Relaxed surfaces of TeI2Zr2 (P-62c)

Miller indices refer to the conventional cell with roughly a = 10.1 Å, c = 22.9 Å. A slab's termination, or an adsorbate's site, needn't be the most stable one. Unless it was free, the lattice is the bulk crystal's, which may come from another functional.

A (0001) slab (28 I, 14 Te and 28 Zr atoms), relaxed in r2SCAN+rVV10:
70
Lattice="10.0899 0 0 -5.0449 8.7381 0 0 0 34.1908" pbc="T T F"
I 4.324 0.832 7.51
I 0.72 2.081 7.511
I 7.207 3.329 7.51
I 3.603 4.577 7.51
I 0 5.825 7.509
I -3.603 7.075 7.511
I 2.883 8.321 7.511
Zr 2.163 0.418 9.472
Zr 8.647 1.664 9.472
Zr 5.045 2.913 9.47
Zr 1.441 4.162 9.47
Zr -2.161 5.409 9.47
Zr 4.326 6.656 9.472
Zr 0.72 7.905 9.47
Te 4.326 0.833 11.356
Te 0.718 2.083 11.356
Te 7.205 3.33 11.356
Te 3.603 4.575 11.356
Te 0 5.825 11.357
Te -3.6 7.074 11.356
Te 2.882 8.319 11.356
Zr 2.166 0.423 13.237
Zr 8.641 1.664 13.237
Zr 5.045 2.913 13.242
Zr 1.442 4.165 13.243
Zr -2.159 5.407 13.243
Zr 4.328 6.651 13.237
Zr 0.717 7.904 13.243
I 4.323 0.839 15.209
I 0.708 2.085 15.188
I 7.202 3.325 15.209
I 3.61 4.575 15.209
I 0 5.825 15.216
I -3.593 7.082 15.188
I 2.885 8.309 15.188
I 7.93 0.429 19.003
I 1.452 1.656 19.003
I 5.045 2.913 18.974
I -1.435 4.164 18.982
I 2.157 5.414 18.982
I 5.753 6.653 19.003
I -0.722 7.899 18.982
Zr 5.762 0.834 20.948
Zr 2.886 3.331 20.948
Zr 6.487 4.573 20.948
Zr 0 5.825 20.948
Zr -0.717 2.087 20.954
Zr 3.596 7.074 20.954
Zr -2.879 8.315 20.954
Te 7.927 0.419 22.835
Te 1.445 1.664 22.835
Te 5.045 2.913 22.834
Te -1.442 4.163 22.835
Te 2.16 5.408 22.835
Te 5.763 6.655 22.835
Te -0.719 7.905 22.835
Zr 5.765 0.833 24.72
Zr -0.719 2.082 24.719
Zr 2.884 3.329 24.72
Zr 6.486 4.576 24.72
Zr 0 5.825 24.721
Zr 3.602 7.074 24.719
Zr -2.882 8.32 24.719
I 7.928 0.417 26.68
I 1.442 1.664 26.68
I 5.045 2.913 26.681
I -1.442 4.161 26.681
I 2.162 5.409 26.681
I 5.765 6.658 26.68
I -0.721 7.906 26.681
